Relaxed structures from a DFT study of these cases:
- tricarbonyl(trimethylenemethane)ruthenium adsorbed on amorphous SiO2 with 4.1 Si-CH3 per nm²
- the reaction Ru(tmm)(CO)3 → Ru(tmm)(CO)2* + CO (Ru(tmm)(CO)3 = tricarbonyl(trimethylenemethane)ruthenium) on amorphous SiO2 with 4.1 Si-CH3 per nm²
- the reaction Ru(tmm)(CO)3 → RuC7H6O3(CH3)* (in which the surface's Si-C bond parts, with what it took from the surface in brackets; Ru(tmm)(CO)3 = tricarbonyl(trimethylenemethane)ruthenium) on amorphous SiO2 with 4.1 Si-CH3 per nm²

They can include metastable forms and reference structures, such as a clean host or a free molecule. Learned potentials proposed many of the starting structures, and made any amorphous part.

A slab (C13H30O57RuSi29), relaxed in r2SCAN+rVV10 with the first 34 atoms held:
130
Lattice="12.0481 0 0 -0.1842 12.0409 0 0 0 32.5" pbc="T T F"
H 6.495 8.504 6
H 1.397 2.37 6.221
H 5.891 4.253 6.189
H 11.44 11.547 6.236
O 0.269 11.59 6.618
O 0.771 2.226 6.933
O 8.161 3.645 7.092
H 10.634 4.226 7.212
Si 6.606 3.958 7.436
Si 6.571 8.685 7.449
Si 0.771 0.764 7.654
O 7.192 10.182 7.744
H 2.94 4.14 7.884
Si 9.444 3.98 8.027
O 5.941 2.668 8.148
O 7.549 7.546 8.092
O 5.076 8.57 8.086
O 2.237 0.405 8.21
O 6.488 5.182 8.481
O 9.145 0.083 8.704
O 11.695 0.874 8.784
O 9.067 5.368 8.81
O 3.884 10.753 8.875
O 9.703 2.679 8.951
Si 7.654 6.183 8.968
Si 7.948 10.878 9
Si 3.326 0.06 9.346
Si 10.2 1.178 9.301
Si 4.285 9.267 9.312
O 8.806 9.659 9.647
O 2.968 8.441 9.835
O 6.863 11.426 10.101
O 5.329 9.28 10.562
O 2.308 11.819 10.685
Si 2.996 4.307 9.335
O 2.995 5.902 9.477
O 4.47 1.164 9.658
Si 5.355 2.518 9.666
O 4.364 3.743 9.985
O 1.774 3.64 10.171
O 7.333 6.453 10.528
Si 2.851 7.03 10.593
O 6.512 2.623 10.814
O 10.333 1.087 10.901
Si 9.223 9.485 11.204
O 1.423 6.818 11.336
O 10.702 10.047 11.438
O 11.706 3.275 11.584
O 4.148 7.029 11.583
Si 1.277 3.344 11.688
O 9.046 7.974 11.716
Si 7.105 11.456 11.71
O 9.015 3.142 11.82
Si 10.439 2.335 11.932
Si 4.986 8.395 11.915
Si 7.57 2.407 12.025
Si 7.709 7.085 11.965
Si 2.023 0.325 12.128
O 7.924 0.84 12.064
O 8.201 10.354 12.094
O 1.97 1.957 12.203
O 0.335 11.863 12.353
O 6.427 7.957 12.512
O 1.65 4.599 12.685
Si 11.458 10.613 12.747
O 5.882 11.225 12.742
Si 1.169 6.161 12.805
O 3.98 9.248 12.854
O 8.072 5.99 13.074
O 0.343 9.369 13.191
O 2.788 11.662 13.244
O 10.732 1.771 13.405
O 11.717 6.219 13.434
O 7.052 2.721 13.537
O 1.953 7.206 13.797
Si 3.382 10.309 13.925
O 10.413 11.192 13.862
H 10.399 4.318 14.159
H 8.93 3.437 14.303
Si 1.163 8.554 14.323
Si 5.994 11.193 14.401
Si 10.317 0.651 14.5
Si 8.573 5.837 14.629
H 7.095 9.07 14.695
H 8.307 10.339 14.724
O 8.755 0.962 14.845
C 9.487 4.239 14.752
O 6.21 0.671 14.937
Si 7.35 1.809 14.893
O 2.271 9.585 14.866
O 4.557 10.675 14.947
O 3.325 2.382 15.021
Si 11.328 6.652 14.999
O 9.734 6.951 15.01
C 7.302 10.082 15.045
H 6.294 5.43 15.436
O 0.059 8.049 15.386
H 6.743 7.124 15.606
C 7.107 6.1 15.72
H 0.353 0.729 15.786
H 9.764 3.969 15.769
H -0.024 4.393 15.808
C 11.337 0.824 16.017
C 3.242 2.174 16.142
H 7.264 10.081 16.138
C -0.065 5.406 16.205
H 11.177 1.795 16.489
C 7.132 2.755 16.453
H 6.139 3.209 16.458
H 0.951 5.704 16.475
H 11.085 0.049 16.744
H 7.863 3.528 16.658
H 7.333 5.944 16.776
H 2.467 11.254 16.905
H 11.399 5.385 17.126
H 4.821 11.904 17.182
H 7.156 2.031 17.272
C 2.256 11.716 17.861
Ru 3.113 1.813 18.023
C 4.754 0.288 18.144
C 1.397 2.588 18.327
H 1.268 11.542 18.269
O 0.36 3.016 18.565
C 4.145 3.316 18.591
H 5.58 0.588 18.778
C 3.339 11.951 18.764
O 4.786 4.195 18.95
C 3.184 0.653 19.938
H 2.213 0.496 20.392
H 3.977 0.961 20.608

A slab (C13H30O57RuSi29), relaxed in r2SCAN+rVV10 with the first 34 atoms held:
130
Lattice="12.0481 0 0 -0.1842 12.0409 0 0 0 32.5" pbc="T T F"
H 6.495 8.504 6
H 1.397 2.37 6.221
H 5.891 4.253 6.189
H 11.44 11.547 6.236
O 0.269 11.59 6.618
O 0.771 2.226 6.933
O 8.161 3.645 7.092
H 10.634 4.226 7.212
Si 6.606 3.958 7.436
Si 6.571 8.685 7.449
Si 0.771 0.764 7.654
O 7.192 10.182 7.744
H 2.94 4.14 7.884
Si 9.444 3.98 8.027
O 5.941 2.668 8.148
O 7.549 7.546 8.092
O 5.076 8.57 8.086
O 2.237 0.405 8.21
O 6.488 5.182 8.481
O 9.145 0.083 8.704
O 11.695 0.874 8.784
O 9.067 5.368 8.81
O 3.884 10.753 8.875
O 9.703 2.679 8.951
Si 7.654 6.183 8.968
Si 7.948 10.878 9
Si 3.326 0.06 9.346
Si 10.2 1.178 9.301
Si 4.285 9.267 9.312
O 8.806 9.659 9.647
O 2.968 8.441 9.835
O 6.863 11.426 10.101
O 5.329 9.28 10.562
O 2.308 11.819 10.685
Si 2.996 4.307 9.335
O 2.994 5.901 9.477
O 4.469 1.164 9.658
Si 5.355 2.518 9.666
O 4.364 3.743 9.985
O 1.775 3.638 10.171
O 7.333 6.453 10.529
Si 2.851 7.03 10.593
O 6.512 2.621 10.814
O 10.334 1.087 10.901
Si 9.222 9.485 11.204
O 1.423 6.818 11.336
O 10.701 10.048 11.441
O 11.706 3.276 11.583
O 4.148 7.029 11.583
Si 1.277 3.344 11.688
O 9.046 7.973 11.715
Si 7.105 11.456 11.71
O 9.014 3.142 11.819
Si 10.439 2.336 11.932
Si 4.986 8.395 11.915
Si 7.57 2.406 12.025
Si 7.709 7.085 11.965
Si 2.023 0.324 12.128
O 7.926 0.839 12.064
O 8.2 10.353 12.094
O 1.969 1.956 12.205
O 0.336 11.86 12.355
O 6.427 7.957 12.512
O 1.651 4.599 12.684
O 5.882 11.227 12.743
Si 1.17 6.161 12.805
Si 11.457 10.612 12.75
O 3.98 9.249 12.853
O 8.07 5.992 13.076
O 0.338 9.366 13.196
O 2.789 11.663 13.244
O 10.733 1.772 13.405
O 11.718 6.218 13.434
O 7.051 2.718 13.537
O 1.954 7.207 13.796
Si 3.382 10.309 13.925
O 10.414 11.195 13.866
H 10.398 4.318 14.159
H 8.924 3.444 14.291
Si 1.164 8.552 14.326
Si 5.995 11.192 14.401
Si 10.319 0.655 14.503
Si 8.573 5.839 14.631
C 9.484 4.239 14.749
H 7.088 9.066 14.705
H 8.306 10.33 14.706
O 8.757 0.964 14.848
O 6.213 0.668 14.94
Si 7.351 1.809 14.895
O 2.271 9.585 14.865
O 4.558 10.675 14.946
Si 11.33 6.648 15.001
O 9.736 6.951 15.011
C 7.304 10.08 15.042
O 3.383 2.424 15.055
H 6.291 5.443 15.438
O 0.064 8.043 15.39
H 6.759 7.13 15.631
C 7.112 6.102 15.728
H 0.358 0.731 15.784
H 9.755 3.959 15.765
H -0.028 4.385 15.801
C 11.343 0.833 16.017
H 7.279 10.09 16.135
C 3.291 2.192 16.17
C -0.066 5.396 16.202
H 11.19 1.807 16.484
C 7.129 2.757 16.453
H 6.133 3.203 16.458
H 0.951 5.691 16.471
H 11.089 0.064 16.75
H 7.854 3.537 16.655
H 7.34 5.928 16.781
H 2.485 11.255 16.896
H 11.399 5.372 17.125
H 4.842 11.882 17.186
H 7.161 2.036 17.274
C 2.274 11.708 17.856
Ru 3.151 1.799 18.044
C 4.777 0.256 18.153
C 1.443 2.595 18.346
H 1.283 11.538 18.26
O 0.413 3.04 18.577
C 4.202 3.278 18.639
H 5.603 0.543 18.792
C 3.356 11.925 18.765
O 4.859 4.141 19.007
C 3.205 0.616 19.947
H 2.232 0.464 20.396
H 4 0.91 20.621

A slab (C13H30O57RuSi29), relaxed in r2SCAN+rVV10 with the first 34 atoms held:
130
Lattice="12.0481 0 0 -0.1842 12.0409 0 0 0 32.5" pbc="T T F"
H 6.495 8.504 6
H 1.397 2.37 6.221
H 5.891 4.253 6.189
H 11.44 11.547 6.236
O 0.269 11.59 6.618
O 0.771 2.226 6.933
O 8.161 3.645 7.092
H 10.634 4.226 7.212
Si 6.606 3.958 7.436
Si 6.571 8.685 7.449
Si 0.771 0.764 7.654
O 7.192 10.182 7.744
H 2.94 4.14 7.884
Si 9.444 3.98 8.027
O 5.941 2.668 8.148
O 7.549 7.546 8.092
O 5.076 8.57 8.086
O 2.237 0.405 8.21
O 6.488 5.182 8.481
O 9.145 0.083 8.704
O 11.695 0.874 8.784
O 9.067 5.368 8.81
O 3.884 10.753 8.875
O 9.703 2.679 8.951
Si 7.654 6.183 8.968
Si 7.948 10.878 9
Si 3.326 0.06 9.346
Si 10.2 1.178 9.301
Si 4.285 9.267 9.312
O 8.806 9.659 9.647
O 2.968 8.441 9.835
O 6.863 11.426 10.101
O 5.329 9.28 10.562
O 2.308 11.819 10.685
Si 2.996 4.307 9.335
O 2.994 5.902 9.477
O 4.469 1.164 9.658
Si 5.355 2.518 9.666
O 4.364 3.743 9.985
O 1.775 3.639 10.171
O 7.333 6.453 10.528
Si 2.851 7.031 10.594
O 6.512 2.622 10.815
O 10.333 1.087 10.901
Si 9.222 9.484 11.204
O 1.423 6.819 11.336
O 10.702 10.046 11.439
O 11.705 3.275 11.582
O 4.147 7.03 11.584
Si 1.277 3.344 11.687
O 9.045 7.973 11.716
Si 7.105 11.456 11.71
O 9.015 3.142 11.82
Si 10.439 2.335 11.931
Si 4.985 8.396 11.916
Si 7.57 2.407 12.025
Si 7.708 7.085 11.965
Si 2.022 0.325 12.128
O 7.924 0.84 12.064
O 8.201 10.354 12.094
O 1.969 1.957 12.203
O 0.335 11.862 12.352
O 6.427 7.957 12.513
O 1.649 4.599 12.684
Si 11.458 10.613 12.747
O 5.882 11.226 12.743
Si 1.168 6.161 12.805
O 3.98 9.25 12.854
O 8.069 5.99 13.074
O 0.343 9.369 13.191
O 2.787 11.663 13.245
O 10.734 1.771 13.404
O 11.716 6.22 13.432
O 7.052 2.72 13.537
O 1.952 7.206 13.797
Si 3.381 10.31 13.926
O 10.415 11.193 13.864
H 10.402 4.319 14.162
H 8.932 3.439 14.296
Si 1.163 8.554 14.324
Si 5.994 11.193 14.401
Si 10.32 0.653 14.501
Si 8.572 5.836 14.629
H 7.09 9.067 14.706
H 8.306 10.333 14.714
O 8.757 0.962 14.844
C 9.487 4.239 14.75
O 6.213 0.67 14.939
Si 7.352 1.809 14.893
O 2.271 9.585 14.867
O 4.557 10.677 14.947
O 3.33 2.421 15.033
Si 11.326 6.652 14.998
O 9.732 6.951 15.008
C 7.303 10.081 15.045
H 6.298 5.418 15.449
O 0.058 8.049 15.385
H 6.737 7.115 15.608
C 7.108 6.095 15.724
H 0.357 0.726 15.787
H 9.759 3.965 15.768
H -0.021 4.393 15.801
C 11.341 0.829 16.016
H 7.273 10.09 16.138
C 3.245 2.214 16.154
C -0.066 5.405 16.202
H 11.188 1.803 16.484
C 7.138 2.752 16.455
H 6.128 3.166 16.483
H 0.948 5.707 16.473
H 7.842 3.555 16.639
H 11.085 0.06 16.748
H 7.342 5.946 16.78
H 2.492 11.288 16.909
H 11.397 5.378 17.123
H 4.841 11.955 17.179
H 7.212 2.034 17.276
C 2.28 11.744 17.868
Ru 3.123 1.846 18.034
C 4.774 0.332 18.144
C 1.403 2.613 18.344
H 1.294 11.561 18.278
O 0.366 3.038 18.584
C 4.152 3.349 18.608
H 5.6 0.639 18.775
C 3.364 11.985 18.767
O 4.797 4.225 18.966
C 3.209 0.682 19.945
H 2.242 0.517 20.403
H 4.004 0.994 20.611

A slab (C13H30O57RuSi29), relaxed in r2SCAN+rVV10 with the first 34 atoms held:
130
Lattice="12.0481 0 0 -0.1842 12.0409 0 0 0 32.5" pbc="T T F"
H 6.495 8.504 6
H 1.397 2.37 6.221
H 5.891 4.253 6.189
H 11.44 11.547 6.236
O 0.269 11.59 6.618
O 0.771 2.226 6.933
O 8.161 3.645 7.092
H 10.634 4.226 7.212
Si 6.606 3.958 7.436
Si 6.571 8.685 7.449
Si 0.771 0.764 7.654
O 7.192 10.182 7.744
H 2.94 4.14 7.884
Si 9.444 3.98 8.027
O 5.941 2.668 8.148
O 7.549 7.546 8.092
O 5.076 8.57 8.086
O 2.237 0.405 8.21
O 6.488 5.182 8.481
O 9.145 0.083 8.704
O 11.695 0.874 8.784
O 9.067 5.368 8.81
O 3.884 10.753 8.875
O 9.703 2.679 8.951
Si 7.654 6.183 8.968
Si 7.948 10.878 9
Si 3.326 0.06 9.346
Si 10.2 1.178 9.301
Si 4.285 9.267 9.312
O 8.806 9.659 9.647
O 2.968 8.441 9.835
O 6.863 11.426 10.101
O 5.329 9.28 10.562
O 2.308 11.819 10.685
Si 2.995 4.307 9.337
O 2.99 5.901 9.487
O 4.47 1.164 9.658
Si 5.356 2.518 9.667
O 4.364 3.743 9.986
O 1.774 3.636 10.174
O 7.329 6.459 10.529
Si 2.849 7.033 10.602
O 6.514 2.625 10.815
O 10.337 1.086 10.901
Si 9.239 9.486 11.199
O 1.427 6.819 11.354
O 10.719 10.044 11.423
O 11.71 3.273 11.597
O 4.151 7.034 11.588
Si 1.282 3.344 11.694
O 9.046 7.973 11.718
Si 7.108 11.441 11.713
O 9.019 3.134 11.828
Si 10.445 2.326 11.941
Si 4.971 8.414 11.918
Si 7.573 2.396 12.025
Si 7.694 7.111 11.957
Si 2.038 0.324 12.134
O 7.918 0.83 12.061
O 8.223 10.356 12.088
O 1.978 1.959 12.212
O 0.357 11.848 12.369
O 6.419 7.979 12.513
O 1.668 4.598 12.688
Si 11.473 10.596 12.743
O 5.9 11.177 12.75
Si 1.18 6.16 12.825
O 3.949 9.255 12.842
O 8.018 6.008 13.084
O 0.338 9.335 13.173
O 2.828 11.691 13.242
O 10.736 1.759 13.412
O 7.057 2.708 13.538
O 11.731 6.19 13.464
O 1.958 7.207 13.817
Si 3.383 10.323 13.932
O 10.42 11.176 13.851
H 5.266 6.307 14.062
H 10.406 4.286 14.219
H 5.836 4.657 14.235
H 8.906 3.442 14.293
Si 1.167 8.561 14.334
Si 6.01 11.151 14.416
Si 10.324 0.629 14.504
Si 8.612 5.839 14.582
H 8.298 10.197 14.613
O 8.76 0.944 14.836
C 9.463 4.231 14.763
C 5.337 5.472 14.768
O 2.243 9.629 14.848
O 6.214 0.642 14.911
Si 7.349 1.78 14.896
O 4.575 10.63 14.947
H 4.328 5.182 15.049
Si 11.33 6.664 15.016
O 9.726 6.964 14.963
H 7.025 9.025 14.981
C 7.329 10.069 15.089
O 0.041 8.067 15.379
O 7.419 6.084 15.705
H 0.356 0.687 15.789
H 9.677 3.973 15.798
H 11.957 4.419 15.925
C 11.342 0.792 16.022
C 6.122 5.928 15.952
H 7.433 10.272 16.157
C 11.92 5.448 16.276
C 7.107 2.724 16.449
H 11.193 1.761 16.501
H 6.048 2.982 16.517
H 7.683 3.631 16.593
H 0.882 5.748 16.565
H 11.085 0.014 16.744
O 2.786 7.595 16.911
H 11.307 5.483 17.179
C 3.81 7.15 17.19
H 7.317 2.049 17.283
H 7.589 8.13 17.474
Ru 5.421 6.334 17.754
C 4.543 4.676 18.027
C 6.719 8.114 18.12
O 3.999 3.678 18.202
H 8.18 5.915 18.242
H 6.184 9.049 18.234
C 7.303 5.91 18.88
C 6.687 7.165 19.194
H 7.238 5.105 19.603
C 5.47 7.095 19.926
H 4.892 7.997 20.078
H 5.343 6.311 20.662

A slab (C13H30O57RuSi29), relaxed in r2SCAN+rVV10 with the first 34 atoms held:
130
Lattice="12.0481 0 0 -0.1842 12.0409 0 0 0 32.5" pbc="T T F"
H 6.495 8.504 6
H 1.397 2.37 6.221
H 5.891 4.253 6.189
H 11.44 11.547 6.236
O 0.269 11.59 6.618
O 0.771 2.226 6.933
O 8.161 3.645 7.092
H 10.634 4.226 7.212
Si 6.606 3.958 7.436
Si 6.571 8.685 7.449
Si 0.771 0.764 7.654
O 7.192 10.182 7.744
H 2.94 4.14 7.884
Si 9.444 3.98 8.027
O 5.941 2.668 8.148
O 7.549 7.546 8.092
O 5.076 8.57 8.086
O 2.237 0.405 8.21
O 6.488 5.182 8.481
O 9.145 0.083 8.704
O 11.695 0.874 8.784
O 9.067 5.368 8.81
O 3.884 10.753 8.875
O 9.703 2.679 8.951
Si 7.654 6.183 8.968
Si 7.948 10.878 9
Si 3.326 0.06 9.346
Si 10.2 1.178 9.301
Si 4.285 9.267 9.312
O 8.806 9.659 9.647
O 2.968 8.441 9.835
O 6.863 11.426 10.101
O 5.329 9.28 10.562
O 2.308 11.819 10.685
Si 2.996 4.307 9.335
O 2.995 5.902 9.477
O 4.469 1.164 9.658
Si 5.355 2.518 9.667
O 4.364 3.743 9.985
O 1.775 3.64 10.171
O 7.333 6.454 10.528
Si 2.851 7.03 10.593
O 6.512 2.621 10.815
O 10.332 1.087 10.901
Si 9.222 9.484 11.204
O 1.424 6.818 11.337
O 10.701 10.047 11.439
O 11.706 3.275 11.582
O 4.148 7.029 11.583
Si 1.277 3.345 11.688
O 9.045 7.973 11.716
Si 7.105 11.456 11.71
O 9.014 3.142 11.82
Si 10.438 2.335 11.932
Si 4.986 8.395 11.915
Si 7.57 2.406 12.026
Si 7.709 7.084 11.965
Si 2.022 0.325 12.128
O 7.925 0.839 12.064
O 8.2 10.353 12.094
O 1.97 1.957 12.204
O 0.334 11.864 12.352
O 6.427 7.957 12.513
O 1.649 4.599 12.685
Si 11.458 10.614 12.746
O 5.882 11.226 12.743
Si 1.168 6.161 12.805
O 3.979 9.249 12.853
O 8.069 5.989 13.074
O 0.345 9.37 13.189
O 2.787 11.662 13.244
O 10.732 1.772 13.405
O 11.715 6.22 13.432
O 7.052 2.718 13.538
O 1.951 7.206 13.798
Si 3.381 10.309 13.925
O 10.415 11.193 13.863
H 10.399 4.317 14.166
H 8.928 3.439 14.302
Si 1.162 8.555 14.323
Si 5.995 11.191 14.401
Si 10.32 0.653 14.501
Si 8.571 5.838 14.629
H 7.095 9.065 14.701
H 8.307 10.334 14.715
O 8.758 0.963 14.848
C 9.485 4.24 14.754
O 6.214 0.667 14.94
Si 7.352 1.807 14.895
O 2.271 9.585 14.866
O 4.557 10.675 14.946
O 3.35 2.376 15.04
Si 11.326 6.653 14.998
O 9.731 6.953 15.007
C 7.304 10.079 15.044
H 6.298 5.419 15.45
O 0.056 8.052 15.383
H 6.732 7.119 15.6
C 7.106 6.1 15.722
H 0.36 0.734 15.778
H 9.755 3.968 15.773
H -0.039 4.392 15.816
C 11.345 0.828 16.015
H 7.273 10.084 16.136
C 3.271 2.171 16.162
C -0.065 5.409 16.204
H 11.187 1.798 16.489
C 7.13 2.753 16.454
H 6.126 3.18 16.468
H 0.957 5.701 16.457
H 7.842 3.547 16.649
H 11.099 0.052 16.742
H 7.339 5.956 16.779
H 2.463 11.259 16.893
H 11.411 5.402 17.134
H 4.824 11.874 17.186
H 7.182 2.034 17.276
C 2.253 11.713 17.853
Ru 3.14 1.798 18.04
C 4.758 0.251 18.153
C 1.435 2.602 18.344
H 1.261 11.547 18.255
O 0.406 3.049 18.578
C 4.204 3.269 18.633
H 5.585 0.535 18.793
C 3.335 11.925 18.763
O 4.875 4.119 19.006
C 3.186 0.619 19.944
H 2.211 0.471 20.392
H 3.981 0.908 20.621

A slab (C13H30O57RuSi29), relaxed in r2SCAN+rVV10 with the first 34 atoms held:
130
Lattice="12.0481 0 0 -0.1842 12.0409 0 0 0 32.5" pbc="T T F"
H 6.495 8.504 6
H 1.397 2.37 6.221
H 5.891 4.253 6.189
H 11.44 11.547 6.236
O 0.269 11.59 6.618
O 0.771 2.226 6.933
O 8.161 3.645 7.092
H 10.634 4.226 7.212
Si 6.606 3.958 7.436
Si 6.571 8.685 7.449
Si 0.771 0.764 7.654
O 7.192 10.182 7.744
H 2.94 4.14 7.884
Si 9.444 3.98 8.027
O 5.941 2.668 8.148
O 7.549 7.546 8.092
O 5.076 8.57 8.086
O 2.237 0.405 8.21
O 6.488 5.182 8.481
O 9.145 0.083 8.704
O 11.695 0.874 8.784
O 9.067 5.368 8.81
O 3.884 10.753 8.875
O 9.703 2.679 8.951
Si 7.654 6.183 8.968
Si 7.948 10.878 9
Si 3.326 0.06 9.346
Si 10.2 1.178 9.301
Si 4.285 9.267 9.312
O 8.806 9.659 9.647
O 2.968 8.441 9.835
O 6.863 11.426 10.101
O 5.329 9.28 10.562
O 2.308 11.819 10.685
Si 2.996 4.308 9.337
O 2.995 5.902 9.485
O 4.47 1.164 9.658
Si 5.356 2.518 9.666
O 4.365 3.743 9.986
O 1.775 3.64 10.173
O 7.332 6.454 10.533
Si 2.849 7.033 10.6
O 6.515 2.625 10.812
O 10.338 1.086 10.9
Si 9.235 9.482 11.2
O 1.425 6.818 11.348
O 10.718 10.038 11.423
O 11.71 3.277 11.592
O 4.148 7.036 11.591
Si 1.282 3.348 11.692
O 9.04 7.971 11.724
Si 7.109 11.443 11.712
O 9.02 3.138 11.82
Si 10.445 2.329 11.936
Si 4.968 8.417 11.918
Si 7.576 2.397 12.018
Si 7.686 7.11 11.965
Si 2.036 0.327 12.132
O 7.923 0.832 12.057
O 8.222 10.357 12.087
O 1.977 1.962 12.21
O 0.353 11.852 12.36
O 6.413 7.984 12.515
O 1.664 4.6 12.688
Si 11.475 10.596 12.738
O 5.9 11.186 12.749
Si 1.179 6.163 12.821
O 3.947 9.261 12.84
O 7.992 6.019 13.111
O 0.35 9.342 13.165
O 2.822 11.696 13.245
O 10.736 1.763 13.406
O 7.063 2.709 13.532
O 11.729 6.199 13.455
O 1.959 7.209 13.812
O 10.427 11.176 13.849
Si 3.383 10.328 13.933
H 10.397 4.313 14.169
H 5.178 6.345 14.193
H 8.91 3.45 14.285
H 5.852 4.722 14.277
Si 1.17 8.564 14.33
Si 6.012 11.156 14.416
Si 10.332 0.63 14.498
Si 8.606 5.846 14.602
H 8.297 10.198 14.582
C 9.474 4.241 14.744
O 8.767 0.939 14.833
O 2.247 9.629 14.85
O 6.215 0.649 14.913
Si 7.359 1.777 14.884
C 5.337 5.489 14.861
O 4.576 10.636 14.946
Si 11.325 6.674 15.007
O 9.724 6.975 14.956
H 7.032 9.032 14.981
C 7.338 10.077 15.078
H 4.359 5.139 15.181
O 0.04 8.074 15.371
H 0.376 0.726 15.756
H 9.728 3.975 15.767
O 7.443 6.075 15.763
H -0.064 4.43 15.884
C 11.363 0.808 16.006
C 6.144 5.97 16.024
H 7.464 10.281 16.143
C 11.914 5.449 16.262
C 7.135 2.744 16.425
H 6.137 3.185 16.409
H 11.202 1.774 16.488
H 7.846 3.539 16.617
H 0.86 5.767 16.581
H 11.134 0.025 16.73
O 2.726 7.548 16.863
H 11.275 5.446 17.148
C 3.784 7.194 17.147
H 7.165 2.043 17.263
Ru 5.406 6.475 17.793
H 4.82 3.655 17.956
C 6.478 8.02 18.021
O 7.138 8.929 18.263
C 4.436 4.551 18.427
H 3.358 4.603 18.523
H 7.082 4.334 18.681
C 6.644 5.201 19.157
C 5.236 5.19 19.433
H 7.294 5.757 19.822
C 4.699 6.387 19.98
H 3.626 6.478 20.094
H 5.308 6.978 20.652

A slab (C6H24O54Si29), relaxed in r2SCAN+rVV10 with the first 34 atoms held:
113
Lattice="12.0481 0 0 -0.1842 12.0409 0 0 0 32.5" pbc="T T F"
H 6.495 8.504 6
H 1.397 2.37 6.221
H 5.891 4.253 6.189
H 11.44 11.547 6.236
O 0.269 11.59 6.618
O 0.771 2.226 6.933
O 8.161 3.645 7.092
H 10.634 4.226 7.212
Si 6.606 3.958 7.436
Si 6.571 8.685 7.449
Si 0.771 0.764 7.654
O 7.192 10.182 7.744
H 2.94 4.14 7.884
Si 9.444 3.98 8.027
O 5.941 2.668 8.148
O 7.549 7.546 8.092
O 5.076 8.57 8.086
O 2.237 0.405 8.21
O 6.488 5.182 8.481
O 9.145 0.083 8.704
O 11.695 0.874 8.784
O 9.067 5.368 8.81
O 3.884 10.753 8.875
O 9.703 2.679 8.951
Si 7.654 6.183 8.968
Si 7.948 10.878 9
Si 3.326 0.06 9.346
Si 10.2 1.178 9.301
Si 4.285 9.267 9.312
O 8.806 9.659 9.647
O 2.968 8.441 9.835
O 6.863 11.426 10.101
O 5.329 9.28 10.562
O 2.308 11.819 10.685
Si 2.997 4.306 9.335
O 2.99 5.9 9.479
O 4.468 1.165 9.659
Si 5.356 2.518 9.667
O 4.366 3.745 9.985
O 1.779 3.631 10.172
O 7.331 6.455 10.527
Si 2.85 7.031 10.594
O 6.512 2.623 10.815
O 10.333 1.085 10.901
Si 9.224 9.485 11.203
O 1.422 6.818 11.338
O 10.703 10.047 11.438
O 11.709 3.27 11.582
O 4.148 7.029 11.582
Si 1.28 3.34 11.688
O 9.044 7.974 11.716
Si 7.104 11.454 11.711
O 9.016 3.141 11.82
Si 10.44 2.333 11.932
Si 4.982 8.398 11.916
Si 7.571 2.407 12.026
Si 7.705 7.088 11.963
Si 2.027 0.321 12.131
O 7.922 0.839 12.066
O 8.204 10.356 12.093
O 1.976 1.956 12.215
O 0.338 11.861 12.354
O 6.424 7.959 12.513
O 1.652 4.596 12.683
Si 11.459 10.612 12.747
O 5.884 11.218 12.743
Si 1.168 6.159 12.805
O 3.969 9.248 12.848
O 8.065 5.99 13.071
O 0.34 9.365 13.19
O 2.793 11.663 13.247
O 10.735 1.772 13.406
O 11.717 6.21 13.436
O 7.053 2.723 13.537
O 1.951 7.203 13.798
Si 3.383 10.307 13.931
O 10.416 11.195 13.864
H 10.398 4.318 14.166
H 8.924 3.444 14.295
Si 1.164 8.553 14.323
Si 5.997 11.186 14.404
Si 10.321 0.654 14.503
Si 8.569 5.841 14.624
H 7.108 9.07 14.703
H 8.317 10.342 14.706
O 8.76 0.968 14.849
C 9.481 4.242 14.751
O 6.211 0.668 14.928
Si 7.349 1.806 14.892
O 2.269 9.583 14.866
O 4.567 10.656 14.945
Si 11.322 6.654 14.997
O 9.729 6.956 15.001
C 7.316 10.085 15.042
O 0.056 8.048 15.383
H 6.298 5.425 15.454
H 6.738 7.124 15.605
C 7.109 6.104 15.723
H 0.358 0.707 15.781
H 9.747 3.966 15.769
H -0.036 4.399 15.824
C 11.346 0.824 16.018
H 7.292 10.093 16.135
C 11.96 5.412 16.218
H 11.206 1.801 16.484
C 7.126 2.743 16.458
H 6.115 3.154 16.487
H 0.921 5.716 16.506
H 7.829 3.547 16.646
H 11.084 0.057 16.751
H 7.349 5.958 16.778
H 11.355 5.396 17.127
H 7.203 2.019 17.273
